Relaxed surfaces of Bi12CdO20 (I23)

Miller indices refer to the conventional cell with roughly a = 10.2 Å. A slab's termination, or an adsorbate's site, needn't be the most stable one. Unless it was free, the lattice is the bulk crystal's, which may come from another functional.

A (211) slab (36 Bi, 3 Cd and 60 O atoms, net moment 1.1 μB), relaxed in r2SCAN with the first 37 atoms held:
99
Lattice="8.7987 0 0 0 14.3682 0 0 0 27.4527" pbc="T T F"
O 8.057 7.184 11.349
O 8.131 1.921 11.378
Bi 0.027 13.164 11.518
O 5.198 7.975 11.927
Bi 7.993 9.498 11.979
O 2.192 1.816 12.352
O 2.192 12.553 12.352
Bi 0.873 5.898 12.572
O 8.131 11.656 12.748
Bi 3.805 3.518 12.854
O 3.518 9.884 12.858
O 8.092 4.621 12.95
Bi 0.027 2.232 13.298
Cd 2.933 0 13.4
O 5.156 0 13.4
O 8.576 0 13.4
O 0.585 8.956 13.407
O 5.159 5.263 13.479
Bi 5.772 12.055 13.549
O 2.226 4.484 13.771
O 6.451 9.896 13.936
O 6.655 2.563 13.967
Bi 2.127 10.85 14.041
Bi 5.06 8.388 14.181
O 6.918 7.184 14.573
Bi 6.738 4.952 14.775
O 3.985 2.576 14.888
O 3.985 11.792 14.888
O 0.789 6.393 15.045
Bi 5.772 1.286 15.329
O 6.655 12.596 15.337
Bi 0.027 13.34 15.384
O 2.192 0 15.497
Bi 8.705 8.212 15.47
O 2.265 9.105 15.525
Bi 2.96 5.98 15.666
O 8.131 0.791 16.075
O 5.652 8.571 6.907
Bi 5.987 6.2 7.32
O 7.878 5.802 7.945
Bi 4.772 2.431 8.084
O 5.222 4.4 8.361
Bi 6.665 13.091 8.672
Bi 5.64 9.279 8.755
Bi 0.998 10.609 8.813
O 5.443 11.425 8.8
O 0.868 2.479 8.863
O 6.358 1.638 9.127
O 5.524 7.135 9.225
Cd 8.664 7.291 9.244
O 7.634 9.305 9.218
O 8.373 12.104 9.239
O 2.24 12.233 9.3
Bi 2.627 5.135 9.407
O 2.023 7.182 9.434
O 3.826 9.581 9.746
O 3.609 2.576 9.83
Bi 8.12 3.438 9.776
Bi 2.052 1.203 10.218
O 4.014 14.226 10.428
O 1.004 4.59 10.729
Bi 3.688 12.062 10.735
O 1.164 9.889 10.777
O 6.631 13.516 10.759
O 3.682 5.473 11.158
Bi 2.923 8.355 11.228
Bi 5.676 0.977 11.338
Bi 5.925 6.135 11.281
Bi 2.15 2.404 16.109
O 5.167 8.927 16.458
O 5.293 5.458 16.729
Bi 3.726 13.079 16.753
O 6.386 2.717 16.88
O 2.494 4.443 16.953
O 2.078 11.768 17.073
Bi 6.399 10.518 17.155
O 2.527 7.19 17.476
Bi 2.746 9.59 17.511
O 3.411 1.774 17.632
O 8.417 13.113 17.688
Cd 5.793 7.263 17.919
O 4.717 11.494 17.884
Bi 8.63 4.73 18.018
O 0.611 9.665 18.14
O 0.704 2.199 18.172
Bi 5.162 3.873 18.184
O 8.128 6.894 18.187
Bi 7.834 0.848 18.257
O 2.762 13.739 18.731
O 6.529 9.18 18.825
Bi 1.078 12.434 19.023
O 7.016 4.226 19.183
Bi 2.615 6.335 19.34
Bi 2.264 1.347 19.437
O 4.579 6.037 19.483
O 1.242 4.867 19.643
Bi 8.479 8.48 19.571
O 0.494 0.096 19.8
O 1.863 7.9 20.269

A (110) slab (24 Bi, 2 Cd and 40 O atoms, net moment 1.1 μB), relaxed in r2SCAN with the first 29 atoms held:
66
Lattice="8.7987 0 0 -2.9329 8.2955 0 0 0 28.9636" pbc="T T F"
O 3.722 1.937 11.714
O 5.125 7.247 11.757
O 5.159 4.227 11.863
Bi 6.738 5.522 12.174
Bi 2.839 0.149 12.256
O 1.052 1.488 12.518
O -0.706 3.698 12.505
O 2.226 4.519 12.642
O 2.265 7.643 12.654
Bi 7.993 0.64 13.46
Bi 3.805 3.601 13.608
O 3.518 0.535 14.414
O -2.348 7.753 14.426
O 3.985 5.635 14.55
O 6.655 4.714 14.563
Bi 2.127 6.874 14.812
Bi 0.027 4.046 14.894
O -0.668 2.125 15.205
O 2.192 3.1 15.31
O 6.451 0.007 15.354
Bi 5.772 6.077 15.84
Bi 2.127 0.781 15.922
Bi 5.772 2.07 16.098
O -0.668 6.823 16.335
O 3.985 1.173 17.126
O -0.223 4.148 17.126
Cd 2.933 4.148 17.126
O 5.156 4.148 17.126
O 2.192 6.244 17.126
O 6.713 4.358 7.351
O 3.831 0.012 7.516
Bi -0.794 2.751 7.573
Bi 3.104 7.983 7.856
O 2.463 6.067 8.188
O 0.726 3.921 8.265
O 5.201 7.128 8.253
Bi 2.957 1.62 8.422
Bi 0.318 6.01 8.615
Bi 5.305 5.046 8.737
O 4.825 2.425 9.08
O 7.785 1.964 9.515
O 2.207 0.378 9.929
O -1.841 5.421 10.002
O 2.748 8.217 9.96
Cd -2.87 8.287 9.952
O 0.891 5.785 10.647
Bi 5.787 1.951 10.884
Bi 2.982 6.374 11.176
Bi 0.93 3.369 11.26
O 6.52 1.88 18.049
Bi 0.074 6.047 18.133
Bi -0.122 2.143 18.317
Bi 3.651 7.322 18.547
O 2.344 2.844 18.735
O -0.762 8.237 18.839
O -2.159 6.197 18.987
Bi 5.68 4.277 19.228
Bi 3.727 1.204 19.279
O 3.855 5.411 19.506
O 1.98 7.869 19.727
O 8.148 0.416 19.825
O -0.031 3.449 19.962
O 4.432 2.725 20.411
Bi -1.947 7.786 20.584
Bi 1.987 3.486 20.726
O 2.177 1.389 21.017

A (211) slab (36 Bi, 3 Cd and 60 O atoms, net moment 1.5 μB), relaxed in r2SCAN with the first 39 atoms held:
99
Lattice="8.7987 0 0 0 14.3682 0 0 0 26.8743" pbc="T T F"
O 3.722 5.412 11.189
Bi 5.893 6.156 11.236
Bi 5.772 1.028 11.322
O 8.057 7.184 11.349
O 8.131 1.921 11.378
Bi 0.027 13.164 11.518
O 5.198 7.975 11.927
Bi 7.993 9.498 11.979
O 2.192 1.816 12.352
O 2.192 12.553 12.352
Bi 0.873 5.898 12.572
O 8.131 11.656 12.748
Bi 3.805 3.518 12.854
O 3.518 9.884 12.858
O 8.092 4.621 12.95
Bi 0.027 2.232 13.298
Cd 2.933 0 13.4
O 5.156 0 13.4
O 8.576 0 13.4
O 0.585 8.956 13.407
O 5.159 5.263 13.479
Bi 5.772 12.055 13.549
O 2.226 4.484 13.771
O 6.451 9.896 13.936
O 6.655 2.563 13.967
Bi 2.127 10.85 14.041
Bi 5.06 8.388 14.181
O 6.918 7.184 14.573
Bi 6.738 4.952 14.775
O 3.985 2.576 14.888
O 3.985 11.792 14.888
O 0.789 6.393 15.045
Bi 5.772 1.286 15.329
O 6.655 12.596 15.337
Bi 0.027 13.34 15.384
O 2.192 0 15.497
Bi 8.705 8.212 15.47
O 2.265 9.105 15.525
Bi 2.96 5.98 15.666
O 5.38 8.478 6.927
Bi 5.772 6.258 7.455
Bi 4.679 2.282 7.915
O 3.247 0.838 7.996
O 4.224 4.898 8.037
O 1.378 3.666 8.369
O 7.488 5.44 8.61
Bi 5.623 9.354 8.707
O 5.417 11.453 8.651
Bi 6.68 13.132 8.658
Bi 0.977 10.647 8.809
O 7.661 9.191 8.945
O 6.124 1.271 9.055
O 2.029 6.868 9.201
O 5.442 7.249 9.3
Cd 8.692 7.206 9.267
Bi 2.686 4.931 9.448
O 8.272 11.979 9.383
O 2.137 12.315 9.397
Bi 8.364 3.588 9.498
O 3.688 2.846 9.809
O 3.824 9.643 9.751
Bi 2.3 1.153 9.894
O 1.159 9.808 10.722
O 3.845 14.312 10.699
O 0.975 4.554 10.775
Bi 3.644 12.126 10.767
O 6.55 13.474 10.758
Bi 2.989 8.415 11.252
Bi 2.15 2.378 16.021
O 8.024 0.742 16.201
O 5.204 9.035 16.44
O 5.259 5.468 16.631
Bi 3.751 13.169 16.792
O 6.39 2.74 16.874
O 2.482 4.401 16.881
O 2.091 11.807 17.042
Bi 6.56 10.791 17.053
Bi 3.011 9.575 17.398
O 3.34 1.664 17.589
O 2.707 7.283 17.581
Cd 5.808 7.34 17.746
O 8.075 12.253 17.656
O 4.883 11.6 17.835
O 8.071 7.125 17.865
Bi 0.131 4.836 17.988
Bi 7.691 1.432 18.217
O 0.646 2.574 18.192
Bi 5.187 4.082 18.246
O 0.972 9.654 18.492
O 6.711 9.452 18.795
O 0.548 14.362 18.82
Bi 1.032 12.193 18.875
O 3.02 13.539 18.892
O 7.158 4.226 19.027
Bi 2.289 1.116 19.307
O 4.742 6.1 19.331
Bi 8.393 8.452 19.441
O 1.375 5.333 19.611
Bi 2.832 6.812 19.625

A (312) slab (48 Bi, 4 Cd and 80 O atoms, net moment 1.2 μB), relaxed in r2SCAN with the first 57 atoms held:
132
Lattice="8.7987 0 0 2.9329 21.9477 0 0 0 26.658" pbc="T T F"
Bi 3.805 6.487 11.144
Bi 5.772 18.872 11.282
O 5.159 8.319 11.429
Bi 5.06 11.52 11.528
O 3.985 14.996 11.578
O 2.192 1.154 11.66
O 10.99 17.641 11.689
Bi 8.826 5.308 11.824
Bi 8.826 16.61 11.773
O 2.226 7.609 11.863
O 6.655 15.87 11.867
Bi 10.926 20.032 11.871
O 6.918 10.412 12.14
O 8.131 18.527 12.108
O 8.131 0.349 12.218
Cd 2.933 3.135 12.346
O 5.156 3.135 12.346
O 8.576 3.135 12.346
O 6.655 5.76 12.418
O 2.265 12.478 12.712
O 6.451 20.577 12.661
Bi 6.738 8.258 12.76
O 9.588 9.724 12.753
Bi 8.705 11.591 12.826
Bi 5.772 0.892 12.929
Bi 3.805 16.609 13.134
O 3.985 5.947 13.32
Bi 2.96 9.436 13.441
O 3.518 19.77 13.376
Bi 5.06 21.75 13.64
O 5.125 12.559 13.689
O 2.226 15.426 13.746
O 9.384 20.793 13.717
Bi 6.738 14.325 13.86
Bi 5.772 4.763 13.997
O 8.092 16.157 14.144
Bi 7.993 19.359 14.243
O 3.985 0.886 14.294
O 2.192 3.532 14.405
O 5.125 8.993 14.375
Bi 8.826 2.501 14.488
Bi 2.96 13.147 14.539
O 6.655 1.761 14.583
Bi 2.127 5.923 14.586
O 5.159 15.447 14.578
O 8.131 4.418 14.823
O 2.265 8.187 14.933
O 9.85 18.25 14.855
O 2.71 10.974 15.061
Cd 5.866 10.974 15.061
O 8.089 10.974 15.061
O 9.588 13.598 15.133
O 6.451 6.468 15.376
O 5.198 20.317 15.428
Bi 9.671 16.096 15.475
O 3.722 17.563 15.468
Bi 2.839 19.429 15.542
O 8.329 18.016 7.123
O 1.065 5.041 7.349
Bi 2.861 6.824 7.61
Bi 6.74 1.053 7.967
Bi 8.712 15.976 7.999
Bi 8.35 6.076 8.218
O 8.229 21.622 8.328
O 3.676 5.033 8.35
Bi 3.89 20.483 8.496
O 10.83 19.044 8.726
Bi 8.651 19.223 8.727
O 2.144 0.342 8.769
Bi 2.233 3.594 8.827
O 8.105 9.726 8.83
O 7.188 14.734 8.829
O 11.16 21.895 8.833
O 1.15 7.236 8.882
O 3.884 7.795 9.107
Bi 7.595 11.853 9.171
O 10.467 15.411 9.259
Bi 6.203 8.644 9.374
O 4.268 13.644 9.39
O 4.038 2.495 9.52
O 5.723 10.676 9.542
O 5.029 16.926 9.642
Cd 2.886 17.219 9.623
O 6.617 19.807 9.608
O 8.411 17.263 9.67
O 6.702 1.959 9.873
O 8.125 4.809 9.878
Bi 3.744 0.244 10.037
Bi 5.674 15.028 10.205
Bi 5.614 3.702 10.313
Bi 9.678 9.094 10.393
Bi 2.484 13.825 10.526
O 9.099 11.589 10.596
O 4.048 20.161 10.575
Bi 8.998 1.58 10.815
O 2.109 4.499 10.783
O 7.934 7.892 10.837
O 6.487 12.979 10.939
Bi 8.604 8.945 15.824
Bi 3.818 2.391 15.967
O 6.957 13.513 16.035
O 3.446 5.699 16.187
Bi 5.123 7.811 16.177
O 8.047 20.429 16.407
Bi 5.559 16.845 16.454
O 2.163 1.176 16.561
Bi 8.85 12.35 16.628
O 9.568 6.098 16.664
O 7.626 16.605 16.698
O 8.514 2.688 16.791
O 6.726 9.074 16.755
O 4.804 11.814 16.814
Bi 6.47 0.043 16.897
Bi 7.897 4.808 16.994
O 9.467 10.255 17.183
Bi 2.941 10.712 17.17
Bi 5.762 20.883 17.318
O 4.86 1.188 17.421
O 2.02 12.549 17.382
Cd 8.288 18.526 17.535
O 4.894 15.373 17.599
O 5.935 18.591 17.584
O 2.816 3.469 17.793
O 10.419 18.615 17.765
Bi 5.831 13.358 17.855
O 3.611 20.803 17.862
Bi 2.307 5.508 18.071
Bi 1.148 2.222 18.26
O 7.813 12.521 18.336
O 9.329 4.364 18.682
O 9.603 21.24 18.881
Bi 11.131 19.897 19.212

A (110) slab (24 Bi, 2 Cd and 40 O atoms), relaxed in r2SCAN with the first 28 atoms held:
66
Lattice="8.7987 0 0 -2.9329 8.2955 0 0 0 28.9765" pbc="T T F"
O 6.655 1.645 11.687
Bi 0.027 6.132 11.924
Bi 0.027 2.266 12.1
Bi 3.805 7.468 12.182
O 2.192 3.1 12.712
O -2.144 6.084 12.669
O 2.226 0.079 12.817
Bi 3.805 1.374 13.128
Bi 5.772 4.297 13.21
O 3.985 5.635 13.473
O 2.226 7.846 13.459
O 8.092 0.371 13.596
O -0.668 3.495 13.608
Bi 2.127 4.788 14.414
Bi -2.06 7.749 14.562
O 3.518 3.605 15.38
O 6.451 4.683 15.368
O 3.722 0.567 15.517
O 1.052 1.488 15.504
Bi -0.806 2.726 15.767
Bi 2.96 8.194 15.848
O 2.265 6.273 16.159
O 0.585 4.155 16.308
O 5.125 7.247 16.265
Bi 2.839 1.929 16.795
Bi 5.06 4.929 16.876
Bi -0.094 6.217 17.052
O 5.198 2.675 17.289
Bi 7.829 0.3 7.541
O 4.486 6.376 7.881
O 3.917 0.201 8.04
O 6.842 4.633 8.379
O -2.087 8.098 8.384
Bi 2.315 6.713 8.532
Bi 0 3.964 8.74
O 7.927 2.106 8.787
O 6.445 0.045 9.159
Bi 2.518 0.608 9.398
O 1.948 2.579 9.394
Bi 5.877 5.978 9.569
Bi 5.762 2.164 9.854
O -0.587 6.914 10.091
O 2.224 6.073 10.554
O -0.311 4.177 10.826
O 5.066 4.215 10.782
O 3.982 1.071 10.864
Cd 2.91 3.987 10.888
Cd 5.722 8.22 18.088
O 2.615 8.259 18.113
O -0.648 2.034 18.194
O -1.824 5.247 18.15
O -0.881 8.269 18.423
O 0.849 5.899 18.886
Bi 5.986 2.006 19.122
Bi 0.745 3.385 19.408
Bi 2.667 6.724 19.578
O 4.715 6.844 19.583
O 3.76 1.944 19.817
O 5.209 4.027 20.19
Bi 6.67 5.469 20.236
Bi 2.624 0.273 20.445
O -0.845 3.847 20.597
O 2.464 4.88 20.592
O 1.817 7.908 20.936
O 1.583 2.207 21.095
Bi 3.539 3.333 21.435

A (301) slab (48 Bi, 4 Cd and 80 O atoms), relaxed in r2SCAN with the first 46 atoms held:
132
Lattice="10.1598 0 0 5.0799 16.0641 0 0 0 27.4027" pbc="T T F"
O 6.43 3.915 11.369
Bi 5.137 10.164 11.375
O 7.691 1.08 11.736
O 10.265 13.351 11.651
Bi 10.102 15.41 11.702
O 2.468 1.279 11.802
Cd 10.16 6.426 12.095
O 12.628 11.572 12.388
O 7.691 11.771 12.454
Bi 5.022 13.505 12.488
O 5.185 15.564 12.539
Bi 5.137 2.687 12.815
O 6.43 8.936 12.821
O 8.876 4.802 12.907
O 3.73 8.87 13.021
O 8.338 14.912 13.003
Bi 11.92 9.493 13.057
O 1.822 4.121 13.247
Bi 8.399 9.457 13.166
O 10.055 2.061 13.393
Bi 1.866 0.502 13.619
Bi 8.294 0.611 13.656
Bi 3.214 5.814 13.747
O 11.444 7.238 13.719
O 11.444 15.252 13.684
Bi 6.945 5.923 13.783
O 4.975 4.365 14.01
O 6.902 2.304 14.156
Bi 8.399 13.033 14.237
Bi 11.92 12.996 14.346
O 8.338 7.578 14.399
O 13.89 13.62 14.382
O 3.796 1.624 14.496
Bi 10.217 3.739 14.588
O 6.43 13.553 14.582
O 5.185 6.926 14.863
Bi 5.022 8.985 14.914
O 7.691 10.718 14.949
O 12.628 10.918 15.015
Cd 5.08 0 15.308
O 7.548 5.146 15.6
O 2.612 5.346 15.667
Bi 10.102 7.079 15.701
O 10.265 9.139 15.752
O 1.35 2.511 16.034
Bi 5.137 12.325 16.028
Bi 7.677 12.234 6.373
O 5.857 11.646 7.108
O 8.44 10.554 7.392
O 3.013 0.349 7.693
Bi 1.499 2.188 7.695
O 8.091 13.583 7.861
O 5.19 14.83 7.913
Bi 6.722 9.523 7.993
Bi 10.134 14.958 8.166
Bi 3.292 9.723 8.256
O 10.044 3.493 8.466
Bi 10.035 5.527 8.539
O 12.475 7.827 8.523
O 7.833 7.757 8.566
Cd 4.905 12.869 8.664
O 2.749 3.378 8.841
O 11.666 10.564 8.85
O 11.336 13.299 8.871
Bi 6.91 15.245 8.939
O 4.729 5.826 9.144
O 0.96 1.071 9.393
Bi 4.812 3.809 9.404
O 6.331 0.038 9.496
Bi 10.279 9.105 9.643
O 3.724 11.459 9.735
O 8.379 5.31 9.881
O 4.519 8.768 9.9
O 8.854 14.963 9.873
O 6.877 10.369 9.953
Bi 13.423 15.891 10.073
O 11.236 5.728 10.245
Bi 3.09 6.927 10.264
Bi 7.103 6.985 10.328
O 6.307 13.752 10.332
Bi 11.902 12.241 10.524
Bi 8.335 12.287 10.526
O 10.091 10.851 10.869
O 11.762 8.594 11.068
O 13.246 14.014 11.103
Bi 1.752 3.149 11.166
Bi 8.435 3.488 11.238
O 3.749 3.923 11.241
O 8.768 7.927 11.31
O 8.768 14.563 16.093
O 8.829 2.503 16.162
Bi 3.355 2.937 16.164
Bi 6.832 3.276 16.236
O 3.086 8.476 16.299
O 11.762 13.895 16.334
O 10.091 11.638 16.534
Bi 8.335 10.202 16.876
Bi 11.902 10.249 16.878
O 6.307 8.738 17.07
Bi 7.103 15.505 17.075
Bi 13.25 15.562 17.139
O 6.156 0.697 17.158
Bi 3.263 6.598 17.33
O 3.299 1.116 17.522
O 8.854 7.526 17.53
O 6.877 12.121 17.45
O 4.519 13.722 17.503
O 3.724 11.03 17.668
Bi 10.279 13.385 17.759
O 11.41 6.388 17.907
Bi 9.891 2.616 17.999
O 6.04 5.354 18.01
O 9.809 0.599 18.259
Bi 6.91 7.244 18.464
O 11.336 9.191 18.532
O 7.829 3.048 18.562
O 11.666 11.925 18.552
Cd 4.905 9.621 18.738
O 7.833 14.732 18.836
Bi 4.955 0.899 18.864
O 4.964 2.932 18.937
O 12.475 14.663 18.88
Bi 13.452 12.766 19.147
Bi 10.134 7.532 19.237
Bi 6.722 12.966 19.409
O 5.19 7.659 19.489
O 8.091 8.906 19.542
Bi 6.579 4.237 19.708
O 8.093 6.077 19.71
O 8.44 11.935 20.011
O 5.857 10.843 20.295
Bi 7.677 10.256 21.03

A (332) slab (60 Bi, 5 Cd and 100 O atoms, net moment 3.2 μB), relaxed in r2SCAN with the first 66 atoms held:
165
Lattice="14.3682 0 0 0 16.8482 0 0 0 26.2624" pbc="T T F"
Bi 5.898 1.889 11.017
Bi 1.286 13.116 11.029
O 7.975 9.665 11.056
Bi 12.055 11.362 11.339
O 2.7 14.884 11.406
O 4.608 0.116 11.512
O 9.761 0.116 11.512
Bi 2.314 5.608 11.633
O 4.472 6.389 11.636
O 11.805 6.582 11.562
Bi 1.028 9.169 11.727
Bi 10.702 14.93 11.69
O 0 4.999 11.807
O 9.105 5.04 11.874
Bi 6.156 9.106 11.861
O 9.896 11.861 11.941
O 12.596 13.276 11.898
Bi 10.85 3.554 11.996
O 7.184 7.109 11.96
O 4.484 3.305 12.141
O 2.563 11.927 12.136
Bi 4.952 12.737 12.078
Bi 9.416 7.052 12.224
O 7.184 12.57 12.289
O 1.816 1.902 12.354
O 12.553 1.902 12.354
Bi 5.98 5.299 12.534
O 13.577 8.905 12.67
Bi 1.204 16.456 12.694
O 1.772 7.256 12.755
Cd 0 3.063 12.902
O 7.184 15.704 12.925
O 12.447 15.782 12.914
Bi 8.47 0.862 13.195
Bi 13.082 6.484 13.183
O 0.791 14.26 13.222
Bi 4.87 15.957 13.505
O 9.884 2.631 13.572
O 2.576 4.711 13.678
O 11.792 4.711 13.678
O 4.621 11.177 13.728
Bi 9.498 10.203 13.799
O 11.656 10.984 13.802
Bi 3.518 2.677 13.856
Bi 8.212 13.764 13.893
O 1.921 9.635 14.04
O 7.184 9.594 13.973
Bi 13.34 13.701 14.027
O 5.412 1.023 14.064
O 0 11.704 14.126
O 2.712 16.456 14.107
Bi 12.136 0.484 14.244
Bi 3.666 8.149 14.162
O 11.668 7.9 14.307
O 9.747 16.522 14.302
Bi 2.232 11.647 14.39
O 0 0.317 14.455
O 5.369 6.497 14.52
O 9 6.497 14.52
Bi 13.164 9.894 14.7
O 6.393 13.499 14.837
Bi 8.388 4.203 14.86
O 8.956 11.851 14.921
O 0 3.45 15.091
O 5.263 3.528 15.08
Cd 7.184 7.658 15.068
O 11.856 13.595 6.835
O 4.155 11.468 7.352
Bi 2.194 12.915 7.393
Bi 11.154 11.17 7.6
Bi 1.281 16.677 7.619
O 2.469 14.975 7.72
O 12.664 9.805 7.985
O 0.154 12.937 8.33
O 13.881 15.906 8.322
Bi 0.924 7.145 8.5
Bi 12.738 14.126 8.501
O 12.883 6.481 8.62
O 2.05 9.747 8.794
Cd 0.049 10.678 8.8
O 0.876 5.079 9.005
O 9.853 10.278 8.997
Bi 8.288 8.688 9.108
Bi 3.861 10.599 9.124
O 6.957 6.713 9.278
O 11.801 12.355 9.304
Bi 4.779 6.686 9.381
O 2.751 12.522 9.383
O 1.923 0.421 9.502
O 5.06 8.793 9.485
Bi 9.489 0.994 9.557
O 11.519 1.784 9.592
O 4.45 1.982 9.576
Bi 13.443 4.519 9.839
Bi 8.277 4.882 9.763
Bi 12.09 7.978 9.785
O 7.229 0.566 9.921
O 14.366 2.48 9.919
O 2.553 7.112 9.862
O 9.607 7.286 9.901
O 11.746 15.37 9.873
Bi 3.968 15.658 9.913
O 14.292 8.122 10.108
Bi 2.355 2.401 10.236
O 5.451 14.195 10.392
O 9.005 14.197 10.355
Bi 13.089 0.832 10.481
O 9.014 2.772 10.477
O 6.461 4.243 10.538
Bi 8.412 12.143 10.516
O 5.171 11.14 10.672
Cd 7.24 15.377 10.734
O 0.004 11.143 10.932
Bi 5.951 10.993 15.34
O 7.965 1.987 15.42
Bi 1.375 5.529 15.38
Bi 12.143 3.768 15.682
O 2.831 7.148 15.758
O 9.806 9.229 15.757
Bi 10.622 7.004 15.904
O 4.748 9.171 15.862
Bi 2.318 14.877 16.018
O 11.807 15.831 15.955
Bi 6.117 1.313 16.061
Bi 1.047 1.448 16.13
O 10.097 4.436 16.082
O 14.361 14.23 16.113
O 4.553 15.686 16.056
O 7.231 16.283 16.094
Bi 5.122 5.231 16.244
O 12.622 5.765 16.197
O 9.149 14.289 16.267
O 7.222 5.27 16.369
Bi 9.432 16.315 16.404
Bi 10.8 12.688 16.508
O 2.593 4.303 16.564
O 2.264 10.829 16.619
O 4.444 12.761 16.585
Bi 6.03 14.401 16.737
O 12.285 10.877 16.914
O 13.536 1.221 17.055
O 7.246 8.969 17.124
O 1.501 16.405 17.11
Bi 1.202 8.997 17.28
Bi 13.26 15.508 17.426
Cd 14.217 12.408 17.47
Bi 9.039 9.787 17.554
O 0.724 5.931 17.679
O 12.489 3.701 17.856
Bi 4.797 8.634 17.944
O 9.458 11.737 17.931
O 1.875 13.497 17.877
O 12.236 13.613 17.891
O 13.302 8.15 18.021
Bi 3.303 11.89 18.083
O 1.225 2.498 18.239
Bi 13.103 5.874 18.403
O 5.069 10.617 18.395
O 0.256 10.536 18.505
O 2.789 8.764 18.589
O 10.352 8.77 18.628
Bi 1.933 4.46 18.676
Bi 12.516 9.89 18.784
Bi 13.615 2.34 18.988
O 14.354 4.326 19.672

A (111) slab (48 Bi, 4 Cd and 80 O atoms, net moment 5.5 μB), relaxed in r2SCAN with the first 60 atoms held:
132
Lattice="14.3682 0 0 7.1841 12.4432 0 0 0 25.1165" pbc="T T F"
O 14.368 2.096 10.228
O 9 11.395 10.228
O 19.737 11.395 10.228
O 4.484 0.371 10.262
O 9.105 2.125 10.301
O 4.472 3.495 10.301
O 11.805 3.698 10.262
O 7.975 6.823 10.301
O 14.368 8.295 10.26
O 5.263 8.374 10.262
O 7.184 4.148 10.746
Bi 15.396 6.217 10.875
Bi 12.055 8.444 10.875
Bi 15.654 10.225 10.875
Cd 0 0 10.969
Bi 5.98 2.266 10.996
Bi 9.416 4.046 10.996
Bi 6.156 6.132 10.996
O 16.14 4.155 11.554
O 9.896 8.831 11.554
O 17.068 11.901 11.554
Bi 13.082 3.32 11.841
O 13.577 5.792 11.758
O 16.931 8.862 11.758
Bi 19.32 9.67 11.841
O 12.596 10.232 11.758
Bi 10.702 11.897 11.841
O 2.576 1.488 12.021
O 11.792 1.488 12.021
O 7.184 9.468 12.021
Bi 8.388 0.781 13.096
Bi 3.666 4.788 13.096
Bi 9.498 6.874 13.096
O 0 0 13.192
O 5.263 0.079 13.195
O 5.369 3.1 13.161
O 9 3.1 13.161
O 11.668 4.519 13.195
O 7.184 6.244 13.161
O 16.289 6.273 13.234
O 11.656 7.643 13.234
O 4.621 7.846 13.195
O 15.159 10.97 13.234
O 14.368 8.295 13.679
Bi 12.055 0.149 13.808
Bi 1.286 1.929 13.808
Bi 8.212 10.365 13.808
Cd 7.184 4.148 13.902
Bi 13.164 6.413 13.929
Bi 16.6 8.194 13.929
Bi 13.34 10.279 13.929
O 9.896 0.535 14.487
O 2.7 3.605 14.487
O 8.956 8.302 14.487
O 2.563 0.567 14.691
O 12.596 1.937 14.691
O 6.393 9.94 14.691
Bi 4.952 1.374 14.774
Bi 10.702 3.601 14.774
Bi 5.898 7.468 14.774
O 12.755 4.111 7.283
Bi 15.415 4.907 7.348
O 18.798 8.991 7.283
Bi 10.91 9.083 7.348
Bi 16.779 10.896 7.348
O 11.551 11.784 7.283
O 15.287 2.744 7.56
O 9.101 10.275 7.56
O 18.717 11.867 7.56
O 16.218 7.176 7.655
O 12.473 7.253 7.655
O 14.413 10.457 7.655
O 0 0 7.933
O 7.184 4.148 8.038
Cd 14.368 8.295 8.055
Bi 13.466 2.03 8.175
Bi 8.357 2.199 8.184
Bi 4.909 4.106 8.184
Bi 8.286 6.138 8.184
Bi 20.245 10.647 8.175
Bi 9.393 12.209 8.175
O 9.04 0.038 8.612
O 2.697 4.595 8.612
O 9.815 7.81 8.612
O 6.451 1.543 8.717
O 9.807 4.815 8.717
Bi 12.124 5.378 8.721
O 5.295 6.085 8.717
Bi 18.017 7.811 8.721
Bi 12.963 11.698 8.721
O 14.347 5.259 9.154
O 11.749 9.833 9.154
O 17.009 9.795 9.154
Bi 10.881 0.573 10.118
Bi 2.24 2.733 10.118
Bi 8.431 9.137 10.118
O 7.198 1.237 14.953
O 4.657 5.591 14.953
O 9.697 5.615 14.953
O 16.183 7.175 16.007
O 12.49 7.284 16.007
O 14.431 10.428 16.007
O 12.5 4.261 16.146
O 18.796 8.695 16.146
O 11.808 11.931 16.146
O 7.184 4.148 16.155
Bi 15.527 4.945 16.16
Bi 10.887 8.967 16.16
Bi 16.69 10.974 16.16
O 15.154 2.62 16.312
O 9.06 10.452 16.312
O 18.89 11.814 16.312
O 0 0 16.46
Bi 13.258 1.928 16.724
Bi 20.437 10.518 16.724
Bi 9.409 12.44 16.724
Bi 8.032 1.971 16.78
Bi 4.875 4.502 16.78
Bi 8.645 5.97 16.78
Cd 14.368 8.295 17.06
O 17.163 5.11 17.431
O 10.212 7.467 17.431
O 15.729 12.309 17.431
Bi 12.055 5.799 17.503
Bi 17.687 7.54 17.503
Bi 13.363 11.547 17.503
O 6.215 1.39 17.581
O 10.057 4.688 17.581
O 5.28 6.366 17.581
O 14.251 6.024 17.738
O 16.394 9.329 17.738
O 12.46 9.533 17.738
